Relaxed structures: Pa-3 PdSb2(110) on R-3m RbHoSe2(10-14)

2 cells of PdSb2(110) on 3 of RbHoSe2(10-14), with [1-10] along [20-2-1]; the film is strained by +0.8% and −3.5% in the plane and +1.6% along its normal. The learned potential PET-MAD placed the film on the substrate, for up to three pairs of terminations. DFT then relaxed up to 6 Å on each side of the interface, with the rest of the substrate held and the rest of the film rigid, and the same atoms of each slab alone.

The interface (18 Ho, 24 Pd, 18 Rb, 48 Sb and 36 Se atoms), relaxed in r2SCAN+rVV10:
144
Lattice="0 9.2543 0 -12.5285 0 0 0 0 44.8" pbc="T T F"
Se -12.527 2.468 6.713
Se -8.351 2.468 6.713
Se -4.175 2.468 6.713
Rb -10.435 8.978 6.702
Rb -6.259 8.978 6.702
Rb -2.083 8.978 6.702
Ho -10.442 4.283 7.2
Ho -6.266 4.283 7.2
Ho -2.09 4.283 7.2
Se -8.353 6.285 7.162
Se -4.177 6.285 7.162
Se 0 6.285 7.162
Rb -8.352 1.654 10.029
Rb -4.176 1.654 10.029
Rb 0.001 1.654 10.029
Se -10.441 4.351 9.96
Se -6.265 4.351 9.96
Se -2.089 4.351 9.96
Ho -8.354 6.362 10.046
Ho -4.178 6.362 10.046
Ho -0.002 6.362 10.046
Se -10.442 8.289 10.255
Se -6.266 8.289 10.255
Se -2.089 8.289 10.255
Se -8.352 6.275 12.956
Se -4.176 6.275 12.956
Se 0 6.275 12.956
Rb -10.441 3.6 13.177
Rb -6.264 3.6 13.177
Rb -2.088 3.6 13.177
Ho -10.441 8.228 13.177
Ho -6.264 8.228 13.177
Ho -2.088 8.228 13.177
Se -8.352 0.926 13.397
Se -4.176 0.926 13.397
Se 0 0.926 13.397
Se -10.441 8.159 16.043
Se -6.264 8.159 16.043
Se -2.088 8.159 16.043
Ho -8.352 0.858 16.264
Ho -4.176 0.858 16.264
Ho 0 0.858 16.264
Rb -8.352 5.485 16.264
Rb -4.176 5.485 16.264
Rb 0 5.485 16.264
Se -10.441 2.811 16.484
Se -6.264 2.811 16.484
Se -2.088 2.811 16.484
Se -8.345 0.795 19.103
Se -4.173 0.811 19.119
Se -0.001 0.8 19.153
Ho -10.434 2.751 19.314
Ho -6.283 2.748 19.358
Ho -2.062 2.725 19.356
Rb -10.455 7.402 19.444
Rb -6.275 7.377 19.36
Rb -2.056 7.406 19.373
Se -12.527 4.706 19.533
Se -8.345 4.716 19.596
Se -4.17 4.696 19.564
Se -10.419 2.667 22.077
Se -6.304 2.661 22.219
Se -2.054 2.728 22.287
Rb -4.226 9.16 22.329
Ho -12.47 4.654 22.355
Ho -4.152 4.673 22.358
Rb -8.303 9.216 22.378
Ho -8.382 4.621 22.452
Se -6.312 6.53 22.732
Se -2.033 6.584 22.679
Se -10.431 6.543 22.819
Rb -12.472 0.081 22.864
Pd -1.316 2.536 25.052
Pd -7.145 7.061 25.136
Sb -9.738 1.329 25.163
Pd -7.468 2.663 25.166
Sb -11.438 3.612 25.153
Sb -5.061 3.737 25.191
Pd -1.686 7.129 25.187
Sb -3.605 1.298 25.33
Sb -8.434 4.947 25.98
Sb -11.581 7.163 25.979
Sb -2.161 4.775 26.144
Sb -4.634 7.203 26.107
Pd -10.655 0.119 27.332
Sb -6.812 1.337 27.343
Sb -0.488 1.405 27.27
Pd -10.784 4.905 27.344
Sb -8.232 8.139 27.293
Pd -4.447 4.873 27.505
Sb -1.988 8.261 27.484
Pd -4.404 0.228 27.568
Sb -9.964 2.543 28.44
Sb -6.919 4.826 28.455
Sb -0.611 4.834 28.535
Sb -3.674 2.575 28.553
Pd -7.606 2.5 29.668
Pd -1.296 2.49 29.681
Sb -10.011 5.936 29.697
Pd -7.622 7.1 29.695
Sb -11.462 8.325 29.66
Sb -5.26 8.31 29.741
Sb -3.728 5.975 29.779
Pd -1.33 7.117 29.754
Sb -8.355 0.183 30.828
Sb -2.091 0.183 30.828
Sb -11.477 2.492 30.903
Sb -5.212 2.492 30.903
Pd -10.737 0.178 32.029
Pd -4.473 0.178 32.029
Sb -8.342 3.603 32.037
Sb -2.078 3.603 32.037
Pd -10.727 4.804 32.031
Pd -4.463 4.804 32.031
Sb -6.847 6.014 32.027
Sb -0.583 6.014 32.027
Sb -6.853 0.121 33.244
Sb -0.589 0.121 33.244
Sb -10.036 7.108 33.242
Sb -3.771 7.108 33.242
Sb -9.928 1.288 34.335
Sb -3.664 1.288 34.335
Pd -7.572 2.484 34.317
Pd -1.307 2.484 34.317
Sb -11.474 3.655 34.271
Sb -5.21 3.655 34.271
Pd -7.64 7.097 34.423
Pd -1.375 7.097 34.423
Sb -8.317 4.763 35.691
Sb -2.053 4.763 35.691
Sb -11.519 7.051 35.691
Sb -5.255 7.051 35.691
Pd -10.771 0.21 36.547
Pd -4.507 0.21 36.547
Pd -10.815 4.662 36.586
Pd -4.55 4.662 36.586
Sb -6.91 1.376 36.669
Sb -0.646 1.376 36.669
Sb -8.536 8.063 36.802
Sb -2.271 8.063 36.802
Sb -10.433 2.434 37.897
Sb -4.169 2.434 37.897
Sb -6.767 4.011 38.07
Sb -0.503 4.011 38.07

The strained slab of Pa-3 PdSb2(110) alone (24 Pd and 48 Sb atoms), relaxed in r2SCAN+rVV10:
72
Lattice="0 9.2543 0 -12.5285 0 0 0 0 26.88" pbc="T T F"
Sb -9.77 1.159 6.968
Sb -3.536 1.294 7.028
Sb -11.324 3.578 6.984
Sb -5.204 3.659 7
Pd -1.215 2.521 7.1
Pd -7.625 2.679 7.233
Pd -1.638 7.233 7.223
Pd -7.121 7.253 7.318
Sb -4.524 7.134 7.809
Sb -2.182 4.797 7.86
Sb -8.434 5.101 7.875
Sb -11.589 7.219 7.934
Pd -10.768 4.908 9.245
Pd -10.684 0.169 9.293
Pd -4.394 0.206 9.317
Sb -6.804 1.368 9.275
Sb -0.466 1.429 9.278
Pd -4.439 4.819 9.3
Sb -8.32 8.243 9.346
Sb -2.017 8.349 9.462
Sb -6.906 4.847 10.322
Sb -0.651 4.852 10.325
Sb -3.68 2.535 10.402
Sb -9.96 2.57 10.353
Pd -7.595 2.531 11.576
Pd -1.306 2.529 11.588
Sb -9.993 5.938 11.595
Sb -3.742 5.949 11.611
Pd -7.601 7.124 11.625
Pd -1.343 7.112 11.649
Sb -11.464 8.322 11.593
Sb -5.218 8.329 11.583
Sb -8.345 0.205 12.722
Sb -2.081 0.205 12.722
Sb -11.467 2.514 12.797
Sb -5.203 2.514 12.797
Pd -10.727 0.199 13.923
Pd -4.463 0.199 13.923
Sb -8.332 3.624 13.931
Sb -2.068 3.624 13.931
Pd -10.717 4.825 13.926
Pd -4.453 4.825 13.926
Sb -6.837 6.035 13.921
Sb -0.573 6.035 13.921
Sb -6.844 0.143 15.138
Sb -0.579 0.143 15.138
Sb -10.026 7.129 15.136
Sb -3.762 7.129 15.136
Sb -9.918 1.309 16.23
Sb -3.654 1.309 16.23
Pd -7.562 2.505 16.212
Pd -1.298 2.505 16.212
Sb -11.464 3.677 16.166
Sb -5.2 3.677 16.166
Pd -7.63 7.118 16.318
Pd -1.366 7.118 16.318
Sb -8.307 4.784 17.585
Sb -2.043 4.784 17.585
Sb -11.509 7.073 17.585
Sb -5.245 7.073 17.585
Pd -10.761 0.232 18.442
Pd -4.497 0.232 18.442
Pd -10.805 4.683 18.481
Pd -4.541 4.683 18.481
Sb -6.901 1.397 18.563
Sb -0.636 1.397 18.563
Sb -8.526 8.085 18.697
Sb -2.262 8.085 18.697
Sb -10.423 2.456 19.791
Sb -4.159 2.456 19.791
Sb -6.758 4.032 19.964
Sb -0.494 4.032 19.964

The interface (18 Ho, 24 Pd, 18 Rb, 48 Sb and 36 Se atoms), relaxed in r2SCAN+rVV10:
144
Lattice="0 9.2543 0 -12.5285 0 0 0 0 44.8" pbc="T T F"
Se -12.527 2.468 6.662
Se -8.351 2.468 6.662
Se -4.175 2.468 6.662
Rb -10.435 8.978 6.651
Rb -6.259 8.978 6.651
Rb -2.083 8.978 6.651
Ho -10.442 4.283 7.149
Ho -6.266 4.283 7.149
Ho -2.09 4.283 7.149
Se -8.353 6.285 7.111
Se -4.177 6.285 7.111
Se 0 6.285 7.111
Se -10.441 4.351 9.909
Se -6.265 4.351 9.909
Se -2.089 4.351 9.909
Rb -8.352 1.654 9.978
Rb -4.176 1.654 9.978
Rb 0.001 1.654 9.978
Ho -8.354 6.362 9.995
Ho -4.178 6.362 9.995
Ho -0.002 6.362 9.995
Se -10.442 8.289 10.204
Se -6.266 8.289 10.204
Se -2.089 8.289 10.204
Se -8.352 6.275 12.905
Se -4.176 6.275 12.905
Se 0 6.275 12.905
Rb -10.441 3.6 13.126
Rb -6.264 3.6 13.126
Rb -2.088 3.6 13.126
Ho -10.441 8.228 13.126
Ho -6.264 8.228 13.126
Ho -2.088 8.228 13.126
Se -8.352 0.926 13.346
Se -4.176 0.926 13.346
Se 0 0.926 13.346
Se -10.441 8.159 15.992
Se -6.264 8.159 15.992
Se -2.088 8.159 15.992
Ho -8.352 0.858 16.213
Ho -4.176 0.858 16.213
Ho 0 0.858 16.213
Rb -8.352 5.485 16.213
Rb -4.176 5.485 16.213
Rb 0 5.485 16.213
Se -10.441 2.811 16.433
Se -6.264 2.811 16.433
Se -2.088 2.811 16.433
Se -12.516 0.804 19.114
Se -8.351 0.8 19.096
Se -4.176 0.805 19.11
Ho -10.422 2.728 19.279
Ho -6.268 2.723 19.275
Ho -2.084 2.715 19.321
Rb -10.44 7.424 19.309
Rb -6.246 7.436 19.349
Se -8.343 4.73 19.384
Rb -2.09 7.453 19.418
Se -4.158 4.709 19.462
Se -0.007 4.708 19.472
Se -10.325 2.748 22.128
Se -6.356 2.736 22.11
Ho -8.316 4.803 22.145
Se -2.08 2.737 22.175
Ho -12.404 4.6 22.234
Ho -4.277 4.614 22.224
Se -10.48 6.601 22.566
Se -6.206 6.586 22.635
Rb -8.364 0.056 22.779
Rb -12.447 0.16 22.839
Se -2.065 6.478 22.82
Rb -4.285 0.229 23.023
Sb -12.085 3.645 25.305
Sb -4.779 3.85 25.301
Sb -8.874 5.16 25.3
Sb -2.578 7.031 25.373
Sb -7.113 0.183 26.414
Sb -2.264 2.942 26.375
Sb -1.048 0.273 26.52
Pd -11.2 1.46 26.539
Pd -11.15 5.835 26.528
Pd -4.883 1.572 26.619
Sb -8.825 2.536 26.551
Pd -4.831 6.151 26.594
Sb -10.384 8.309 27.41
Sb -7.295 6.029 27.565
Sb -0.998 6.103 27.62
Sb -4.241 8.505 27.674
Pd -8.056 8.395 28.746
Sb -12.028 2.55 28.827
Sb -5.736 2.64 28.846
Pd -1.839 3.819 28.837
Pd -1.782 8.443 28.824
Pd -8.114 3.735 28.858
Sb -10.474 4.912 28.903
Sb -4.215 5.008 28.871
Sb -11.874 8.41 29.892
Sb -8.853 1.409 29.952
Sb -2.581 1.495 29.952
Sb -5.734 8.424 30.051
Pd -11.233 1.48 31.139
Pd -4.968 1.48 31.139
Sb -7.343 4.899 31.138
Sb -1.078 4.899 31.138
Pd -11.223 6.109 31.142
Pd -4.959 6.109 31.142
Sb -8.838 7.31 31.147
Sb -2.573 7.31 31.147
Sb -7.351 1.484 32.347
Sb -1.087 1.484 32.347
Sb -10.473 3.791 32.266
Sb -4.209 3.791 32.266
Pd -8.09 8.39 33.442
Pd -1.826 8.39 33.442
Sb -10.476 0.339 33.477
Sb -4.212 0.339 33.477
Pd -8.096 3.812 33.493
Pd -1.832 3.812 33.493
Sb -11.963 7.201 33.465
Sb -5.699 7.201 33.465
Sb -11.973 3.82 34.691
Sb -5.709 3.82 34.691
Sb -8.765 6.125 34.74
Sb -2.501 6.125 34.74
Sb -7.381 0.293 35.708
Sb -1.116 0.293 35.708
Pd -11.275 1.458 35.757
Pd -5.01 1.458 35.757
Sb -8.924 2.678 35.801
Sb -2.659 2.678 35.801
Pd -11.207 6.136 35.785
Pd -4.943 6.136 35.785
Sb -7.243 6.217 37.211
Sb -0.979 6.217 37.211
Sb -10.825 8.429 37.203
Sb -4.561 8.429 37.203
Pd -8.286 8.495 37.846
Pd -2.021 8.495 37.846
Pd -8.114 3.855 37.916
Pd -1.849 3.855 37.916
Sb -12.112 2.526 38.1
Sb -5.848 2.526 38.1
Sb -10.518 4.928 38.112
Sb -4.254 4.928 38.112

The strained slab of Pa-3 PdSb2(110) alone (24 Pd and 48 Sb atoms), relaxed in r2SCAN+rVV10:
72
Lattice="0 9.2543 0 -12.5285 0 0 0 0 26.88" pbc="T T F"
Sb -2.732 6.204 6.948
Sb -4.566 3.948 6.983
Sb -8.87 5.326 7.074
Sb -11.9 3.648 7.161
Sb -0.85 0.101 8.307
Sb -6.971 0.32 8.324
Sb -8.767 2.703 8.345
Sb -2.083 2.802 8.258
Pd -4.698 1.682 8.443
Pd -11.17 5.874 8.391
Pd -11.107 1.494 8.464
Pd -4.897 6.129 8.493
Sb -10.337 8.297 9.262
Sb -4.058 8.481 9.308
Sb -7.35 6.058 9.421
Sb -1.111 6.075 9.371
Pd -7.985 8.456 10.594
Sb -12.002 2.585 10.666
Sb -5.736 2.618 10.661
Pd -8.094 3.787 10.701
Pd -1.813 3.808 10.686
Sb -10.472 4.946 10.726
Sb -4.206 4.97 10.715
Pd -1.717 8.427 10.657
Sb -11.819 8.419 11.723
Sb -8.796 1.45 11.788
Sb -2.528 1.471 11.78
Sb -5.582 8.451 11.752
Pd -11.181 1.493 12.967
Pd -4.917 1.493 12.967
Sb -7.291 4.912 12.966
Sb -1.026 4.912 12.966
Pd -11.171 6.122 12.97
Pd -4.907 6.122 12.97
Sb -8.786 7.323 12.975
Sb -2.521 7.323 12.975
Sb -10.422 3.803 14.094
Sb -4.157 3.803 14.094
Sb -7.299 1.496 14.175
Sb -1.035 1.496 14.175
Sb -10.424 0.352 15.305
Sb -4.16 0.352 15.305
Pd -8.044 3.825 15.321
Pd -1.78 3.825 15.321
Sb -11.911 7.213 15.293
Sb -5.647 7.213 15.293
Pd -8.038 8.402 15.27
Pd -1.774 8.402 15.27
Sb -11.922 3.833 16.519
Sb -5.657 3.833 16.519
Sb -8.714 6.137 16.568
Sb -2.449 6.137 16.568
Sb -7.329 0.306 17.536
Sb -1.065 0.306 17.536
Pd -11.223 1.471 17.585
Pd -4.959 1.471 17.585
Sb -8.872 2.691 17.629
Sb -2.608 2.691 17.629
Pd -11.155 6.149 17.613
Pd -4.891 6.149 17.613
Sb -7.191 6.23 19.039
Sb -0.927 6.23 19.039
Sb -10.773 8.442 19.031
Sb -4.509 8.442 19.031
Pd -8.062 3.868 19.744
Pd -1.798 3.868 19.744
Pd -8.234 8.508 19.674
Pd -1.97 8.508 19.674
Sb -12.061 2.539 19.928
Sb -5.796 2.539 19.928
Sb -10.466 4.941 19.94
Sb -4.202 4.941 19.94

The interface (18 Ho, 24 Pd, 18 Rb, 48 Sb and 36 Se atoms), relaxed in r2SCAN+rVV10:
144
Lattice="0 9.2543 0 -12.5285 0 0 0 0 44.8" pbc="T T F"
Se -12.527 2.468 6.578
Se -8.351 2.468 6.578
Se -4.175 2.468 6.578
Rb -10.435 8.978 6.567
Rb -6.259 8.978 6.567
Rb -2.083 8.978 6.567
Se -8.353 6.285 7.027
Se -4.177 6.285 7.027
Se 0 6.285 7.027
Ho -10.442 4.283 7.064
Ho -6.266 4.283 7.064
Ho -2.09 4.283 7.064
Se -10.441 4.351 9.824
Se -6.265 4.351 9.824
Se -2.089 4.351 9.824
Rb -8.352 1.654 9.894
Rb -4.176 1.654 9.894
Rb 0.001 1.654 9.894
Ho -8.354 6.362 9.911
Ho -4.178 6.362 9.911
Ho -0.002 6.362 9.911
Se -10.442 8.289 10.119
Se -6.266 8.289 10.119
Se -2.089 8.289 10.119
Se -8.352 6.275 12.821
Se -4.176 6.275 12.821
Se 0 6.275 12.821
Rb -10.441 3.6 13.041
Rb -6.264 3.6 13.041
Rb -2.088 3.6 13.041
Ho -10.441 8.228 13.041
Ho -6.264 8.228 13.041
Ho -2.088 8.228 13.041
Se -8.352 0.926 13.262
Se -4.176 0.926 13.262
Se 0 0.926 13.262
Se -10.441 8.159 15.908
Se -6.264 8.159 15.908
Se -2.088 8.159 15.908
Ho -8.352 0.858 16.128
Ho -4.176 0.858 16.128
Ho 0 0.858 16.128
Rb -8.352 5.485 16.128
Rb -4.176 5.485 16.128
Rb 0 5.485 16.128
Se -10.441 2.811 16.349
Se -6.264 2.811 16.349
Se -2.088 2.811 16.349
Se -8.348 0.8 18.95
Se -12.504 0.786 18.969
Se -4.185 0.789 19.017
Rb -2.102 7.407 19.115
Ho -6.245 2.731 19.225
Ho -2.089 2.714 19.211
Ho -10.438 2.76 19.193
Rb -10.458 7.361 19.28
Rb -6.201 7.378 19.322
Se -12.523 4.692 19.462
Se -8.339 4.716 19.495
Se -4.166 4.661 19.472
Se -2.04 2.59 22.01
Se -10.441 2.665 22.024
Rb -8.399 0.062 22.081
Se -6.296 2.645 22.126
Se -2.125 6.476 22.197
Rb -12.378 0.079 22.263
Ho -12.519 4.547 22.285
Ho -4.17 4.466 22.32
Ho -8.359 4.607 22.332
Se -6.14 6.438 22.689
Se -10.523 6.474 22.755
Rb -4.248 0.063 22.869
Sb -1.521 7.493 24.574
Sb -8.08 7.753 25.002
Sb -3.196 3.523 25.296
Sb -9.425 3.594 25.29
Pd -11.714 6.704 25.259
Pd -11.705 2.26 25.45
Pd -5.707 6.811 25.393
Sb -1.54 1.152 25.469
Pd -5.459 2.281 25.482
Sb -7.815 1.274 25.602
Sb -0.133 4.495 26.328
Sb -6.393 4.515 26.463
Sb -3.326 6.714 26.548
Sb -9.724 6.676 26.969
Sb -11.005 0.985 27.639
Sb -4.69 1.025 27.633
Pd -2.441 4.437 27.701
Sb -12.511 7.841 27.679
Sb -6.227 7.912 27.736
Pd -8.601 9.098 27.716
Pd -2.348 9.062 27.682
Pd -8.692 4.386 27.755
Sb -7.873 2.132 28.843
Sb -1.619 2.132 28.811
Sb -11.141 4.37 28.836
Sb -4.831 4.406 28.858
Pd -11.779 2.096 30.021
Pd -5.515 2.096 30.021
Sb -7.907 5.519 30.02
Sb -1.643 5.519 30.02
Pd -11.788 6.724 30.019
Pd -5.523 6.724 30.019
Sb -9.404 7.927 30.012
Sb -3.139 7.927 30.012
Sb -6.272 9.041 31.147
Sb -0.008 9.041 31.147
Sb -9.394 2.096 31.221
Sb -3.13 2.096 31.221
Pd -8.644 4.407 32.35
Pd -2.38 4.407 32.35
Sb -11.028 5.617 32.346
Sb -4.764 5.617 32.346
Pd -8.654 9.036 32.347
Pd -2.39 9.036 32.347
Sb -12.523 3.206 32.355
Sb -6.259 3.206 32.355
Sb -7.945 6.709 33.593
Sb -1.681 6.709 33.593
Sb -11.036 8.95 33.559
Sb -4.771 8.95 33.559
Pd -11.754 2.065 34.6
Pd -5.49 2.065 34.6
Sb -9.399 3.236 34.583
Sb -3.135 3.236 34.583
Sb -7.831 0.884 34.657
Sb -1.567 0.884 34.657
Pd -11.782 6.677 34.764
Pd -5.518 6.677 34.764
Sb -6.264 4.339 35.979
Sb 0 4.339 35.979
Sb -9.433 6.609 36.08
Sb -3.169 6.609 36.08
Pd -8.546 8.962 36.822
Pd -2.282 8.962 36.822
Sb -10.859 0.995 36.892
Sb -4.595 0.995 36.892
Pd -8.748 4.223 36.879
Pd -2.484 4.223 36.879
Sb -12.495 7.803 37.154
Sb -6.23 7.803 37.154
Sb -10.923 3.568 38.226
Sb -4.658 3.568 38.226

The strained slab of Pa-3 PdSb2(110) alone (24 Pd and 48 Sb atoms), relaxed in r2SCAN+rVV10:
72
Lattice="0 9.2543 0 -12.5285 0 0 0 0 28" pbc="T T F"
Sb -7.892 7.51 6.965
Sb -1.628 7.511 6.965
Sb -9.48 3.305 8.101
Sb -3.216 3.305 8.101
Sb -7.824 0.847 8.252
Sb -1.56 0.847 8.252
Pd -11.906 6.909 8.324
Pd -5.642 6.909 8.324
Pd -11.795 2.149 8.373
Pd -5.531 2.149 8.373
Sb -6.348 4.52 9.119
Sb -0.084 4.52 9.119
Sb -9.424 6.76 9.264
Sb -3.159 6.761 9.264
Sb -10.959 0.993 10.508
Sb -4.694 0.993 10.508
Pd -8.675 4.406 10.452
Pd -2.411 4.406 10.452
Sb -6.265 7.915 10.619
Sb -0.001 7.915 10.619
Pd -8.622 9.059 10.571
Pd -2.358 9.059 10.571
Sb -7.884 2.148 11.647
Sb -1.619 2.149 11.647
Sb -11.104 4.414 11.587
Sb -4.84 4.414 11.587
Pd -11.774 2.096 12.837
Pd -5.51 2.096 12.837
Sb -7.902 5.519 12.835
Sb -1.638 5.519 12.835
Pd -11.783 6.724 12.834
Pd -5.518 6.724 12.834
Sb -9.399 7.927 12.827
Sb -3.134 7.927 12.827
Sb -9.389 2.096 14.037
Sb -3.125 2.096 14.037
Sb -6.267 9.041 13.962
Sb -0.003 9.041 13.962
Sb -12.518 3.207 15.17
Sb -6.254 3.207 15.17
Pd -8.639 4.407 15.165
Pd -2.375 4.407 15.165
Sb -11.023 5.617 15.161
Sb -4.759 5.617 15.161
Pd -8.649 9.036 15.163
Pd -2.385 9.036 15.163
Sb -7.94 6.709 16.408
Sb -1.676 6.709 16.408
Sb -11.031 8.95 16.374
Sb -4.766 8.95 16.374
Pd -11.749 2.065 17.415
Pd -5.485 2.065 17.415
Sb -9.394 3.236 17.398
Sb -3.13 3.236 17.398
Sb -7.826 0.884 17.472
Sb -1.562 0.884 17.472
Pd -11.777 6.677 17.579
Pd -5.513 6.677 17.579
Sb -12.524 4.339 18.795
Sb -6.26 4.339 18.795
Sb -9.428 6.609 18.895
Sb -3.164 6.609 18.895
Pd -8.541 8.962 19.637
Pd -2.277 8.962 19.637
Sb -10.854 0.995 19.707
Sb -4.59 0.995 19.707
Pd -8.743 4.223 19.694
Pd -2.479 4.223 19.694
Sb -12.49 7.803 19.969
Sb -6.225 7.803 19.969
Sb -10.918 3.568 21.041
Sb -4.653 3.568 21.041
